Relaxed crystal structures

AgPS3 (C2/m), relaxed in r2SCAN:
{"group": "C2/m", "cell": {"a": 11.604, "b": 7.022, "c": 7.064, "beta": 129.31}, "sites": [["Ag", "4g", 0, 0.23, 0], ["P", "4i", 0.1523, 0, 0.5886], ["S", "4h", 0, 0.2215, 0.5], ["S", "4i", 0.2, 0, 0.3601], ["S", "4i", 0.3227, 0, 0.9469]]}

AgP3S6 (P2/c), relaxed in r2SCAN:
{"group": "P2/c", "cell": {"a": 6.967, "b": 11.716, "c": 5.891, "beta": 104.58}, "sites": [["Ag", "2e", 0, 0.0455, 0.25], ["P", "2e", 0, 0.3721, 0.25], ["P", "4g", 0.1646, 0.2385, 0.7965], ["S", "4g", 0.2155, 0.2511, 0.4578], ["S", "4g", 0.2314, 0.3825, -0.0129], ["S", "4g", 0.2833, 0.0954, 0.9457]]}
